Relaxed structures: Pm-3m HfRu(111) on Fm-3m Au(111)

3 cells of HfRu(111) on 7 of Au(111), with [1-21] along [2-31]; the film is strained by −2.5% and −2.5% in the plane and +2.7% along its normal. The learned potential PET-MAD placed the film on the substrate, for up to three pairs of terminations. DFT then relaxed up to 6 Å on each side of the interface, with the rest of the substrate held and the rest of the film rigid, and the same atoms of each slab alone.

The interface (35 Au, 21 Hf and 21 Ru atoms), relaxed in r2SCAN+rVV10:
77
Lattice="-1.4537 7.5535 0 -5.8147 -5.0357 0 0 0 38.4" pbc="T T F"
Au -5.813 -3.36 7.286
Au -4.359 -0.842 7.286
Au -1.452 -0.842 7.286
Au -5.813 1.676 7.286
Au -2.906 1.676 7.286
Au -4.359 4.194 7.286
Au -1.452 4.194 7.286
Au -4.361 -2.522 9.714
Au -5.814 -0.004 9.714
Au -2.907 -0.004 9.714
Au -4.361 2.514 9.714
Au -1.454 2.514 9.714
Au -2.907 5.032 9.714
Au -1.453 7.55 9.714
Au -5.815 -1.679 12.085
Au -2.907 -1.679 12.085
Au -4.361 0.839 12.085
Au -1.454 0.839 12.085
Au -5.815 3.357 12.085
Au -2.907 3.357 12.085
Au -1.454 5.875 12.085
Au -5.807 -3.352 14.311
Au -4.102 -0.873 14.395
Au -5.969 1.491 14.387
Au -2.979 1.91 14.388
Au -2.911 5.04 14.36
Au -6.514 -0.953 15.727
Au -1.704 -0.129 15.736
Au -4.831 3.605 15.732
Au -5.798 -3.348 17.081
Au -3.756 -1.506 17.066
Au -6.666 1.515 17.067
Au -2.602 2.525 17.063
Au -2.887 5.04 18.16
Au -4.34 0.846 18.261
Hf -6.237 -1.09 18.735
Hf -1.717 0.171 18.734
Hf -5.073 3.457 18.739
Ru -3.849 -1.659 19.944
Ru -6.763 1.67 19.944
Ru -2.422 2.531 19.943
Hf -5.8 -3.349 20.837
Hf -4.345 0.847 20.898
Hf -2.891 5.044 20.853
Ru -6.281 -0.847 21.797
Ru -1.908 0.018 21.797
Ru -4.844 3.373 21.796
Hf -3.86 -1.676 22.757
Hf -6.773 1.69 22.757
Hf -2.402 2.53 22.756
Ru -5.799 -3.348 23.718
Ru -4.345 0.848 23.713
Ru -2.891 5.045 23.708
Hf -6.283 -0.83 24.659
Hf -1.922 0.009 24.659
Hf -4.83 3.366 24.659
Ru -3.861 -1.669 25.614
Ru -6.768 1.688 25.614
Ru -2.407 2.527 25.614
Hf -5.798 -3.349 26.594
Hf -4.344 0.847 26.594
Hf -2.891 5.044 26.594
Ru -6.282 -0.83 27.516
Ru -1.921 0.009 27.516
Ru -4.828 3.366 27.516
Hf -3.859 -1.671 28.519
Hf -6.766 1.686 28.519
Hf -2.405 2.525 28.519
Ru -5.796 -3.348 29.372
Ru -4.342 0.848 29.372
Ru -2.888 5.045 29.372
Hf -6.28 -0.832 30.426
Hf -1.919 0.007 30.426
Hf -4.826 3.364 30.426
Ru -3.851 -1.67 31.082
Ru -6.759 1.687 31.082
Ru -2.398 2.526 31.082

The strained slab of Pm-3m HfRu(111) alone (21 Hf and 21 Ru atoms), relaxed in r2SCAN+rVV10:
42
Lattice="-1.4537 7.5535 0 -5.8147 -5.0357 0 0 0 25.6" pbc="T T F"
Hf -6.275 -0.827 6.795
Hf -1.914 0.012 6.795
Hf -4.821 3.369 6.795
Ru -3.853 -1.666 7.761
Ru -6.761 1.691 7.761
Ru -2.4 2.531 7.761
Hf -5.793 -3.344 8.553
Hf -4.339 0.852 8.553
Hf -2.885 5.049 8.553
Ru -6.28 -0.825 9.557
Ru -1.919 0.014 9.557
Ru -4.826 3.371 9.557
Hf -3.857 -1.664 10.507
Hf -6.764 1.693 10.507
Hf -2.403 2.532 10.507
Ru -5.796 -3.343 11.489
Ru -4.342 0.854 11.489
Ru -2.888 5.05 11.489
Hf -6.281 -0.824 12.422
Hf -1.92 0.015 12.422
Hf -4.827 3.372 12.422
Ru -3.858 -1.664 13.377
Ru -6.765 1.693 13.377
Ru -2.404 2.533 13.377
Hf -5.795 -3.343 14.357
Hf -4.342 0.853 14.357
Hf -2.888 5.05 14.357
Ru -6.279 -0.825 15.279
Ru -1.918 0.015 15.279
Ru -4.825 3.372 15.279
Hf -3.857 -1.666 16.282
Hf -6.764 1.692 16.282
Hf -2.403 2.531 16.282
Ru -5.793 -3.342 17.135
Ru -4.339 0.854 17.135
Ru -2.885 5.05 17.135
Hf -6.277 -0.827 18.189
Hf -1.916 0.013 18.189
Hf -4.824 3.37 18.189
Ru -3.849 -1.664 18.845
Ru -6.756 1.693 18.845
Ru -2.395 2.532 18.845

The interface (35 Au, 21 Hf and 21 Ru atoms), relaxed in r2SCAN+rVV10:
77
Lattice="-1.4537 7.5535 0 -5.8147 -5.0357 0 0 0 38.4" pbc="T T F"
Au -5.813 -3.36 7.276
Au -4.359 -0.842 7.276
Au -1.452 -0.842 7.276
Au -5.813 1.676 7.276
Au -2.906 1.676 7.276
Au -4.359 4.194 7.276
Au -1.452 4.194 7.276
Au -4.361 -2.522 9.704
Au -5.814 -0.004 9.704
Au -2.907 -0.004 9.704
Au -4.361 2.514 9.704
Au -1.454 2.514 9.704
Au -2.907 5.032 9.704
Au -1.453 7.55 9.704
Au -5.815 -1.679 12.075
Au -2.907 -1.679 12.075
Au -4.361 0.839 12.075
Au -1.454 0.839 12.075
Au -5.815 3.357 12.075
Au -2.907 3.357 12.075
Au -1.454 5.875 12.075
Au -1.422 -0.756 14.381
Au -5.76 1.626 14.382
Au -1.528 4.189 14.377
Au -5.817 -3.256 14.493
Au -4.269 -0.872 14.49
Au -2.904 1.688 14.497
Au -4.436 4.149 14.495
Au -5.896 -0.146 16.653
Au -7.085 2.524 16.659
Au -2.989 5.197 16.655
Au -2.754 0.06 16.982
Au -4.381 2.375 16.98
Au -1.563 2.625 16.981
Au -4.359 -2.508 17.721
Ru -4.695 0.126 18.979
Ru -0.65 0.919 18.98
Ru -3.363 4.026 18.979
Hf -2.389 -0.94 19.598
Hf -5.437 2.561 19.596
Hf -0.881 3.449 19.596
Ru -4.356 -2.507 20.723
Ru -1.449 5.885 20.737
Ru -2.902 1.69 20.785
Hf -4.813 0.039 21.58
Hf -0.516 0.861 21.581
Hf -3.376 4.169 21.581
Ru -2.418 -0.848 22.585
Ru -5.341 2.538 22.586
Ru -0.947 3.378 22.586
Hf -4.356 -2.506 23.49
Hf -2.902 1.689 23.491
Hf -1.449 5.886 23.483
Ru -4.84 0.011 24.468
Ru -0.479 0.85 24.468
Ru -3.386 4.207 24.468
Hf -2.417 -0.828 25.422
Hf -5.325 2.529 25.422
Hf -0.964 3.368 25.422
Ru -4.355 -2.507 26.378
Ru -2.901 1.689 26.378
Ru -1.447 5.886 26.378
Hf -4.839 0.011 27.347
Hf -0.478 0.85 27.347
Hf -3.385 4.207 27.347
Ru -2.415 -0.828 28.303
Ru -5.322 2.529 28.303
Ru -0.961 3.368 28.303
Hf -4.355 -2.508 29.318
Hf -2.901 1.688 29.318
Hf -1.447 5.884 29.318
Ru -4.838 0.01 30.121
Ru -0.477 0.849 30.121
Ru -3.385 4.206 30.121
Hf -2.416 -0.83 31.091
Hf -5.323 2.527 31.091
Hf -0.962 3.366 31.091

The strained slab of Pm-3m HfRu(111) alone (21 Hf and 21 Ru atoms), relaxed in r2SCAN+rVV10:
42
Lattice="-1.4537 7.5535 0 -5.8147 -5.0357 0 0 0 25.6" pbc="T T F"
Ru -4.844 0.019 6.773
Ru -0.483 0.858 6.773
Ru -3.391 4.215 6.773
Hf -2.42 -0.822 7.448
Hf -5.327 2.535 7.448
Hf -0.966 3.375 7.448
Ru -4.358 -2.5 8.46
Ru -2.904 1.696 8.46
Ru -1.451 5.892 8.46
Hf -4.843 0.017 9.335
Hf -0.482 0.857 9.335
Hf -3.389 4.214 9.335
Ru -2.421 -0.822 10.326
Ru -5.328 2.536 10.326
Ru -0.967 3.375 10.326
Hf -4.359 -2.5 11.256
Hf -2.905 1.696 11.256
Hf -1.451 5.892 11.256
Ru -4.843 0.017 12.222
Ru -0.482 0.856 12.222
Ru -3.389 4.213 12.222
Hf -2.42 -0.822 13.177
Hf -5.327 2.535 13.177
Hf -0.966 3.374 13.177
Ru -4.358 -2.501 14.133
Ru -2.904 1.695 14.133
Ru -1.45 5.892 14.133
Hf -4.842 0.017 15.102
Hf -0.481 0.856 15.102
Hf -3.388 4.213 15.102
Ru -2.418 -0.822 16.057
Ru -5.325 2.535 16.057
Ru -0.964 3.374 16.057
Hf -4.357 -2.502 17.073
Hf -2.904 1.694 17.073
Hf -1.45 5.89 17.073
Ru -4.841 0.016 17.876
Ru -0.48 0.855 17.876
Ru -3.388 4.212 17.876
Hf -2.419 -0.825 18.846
Hf -5.326 2.533 18.846
Hf -0.965 3.372 18.846
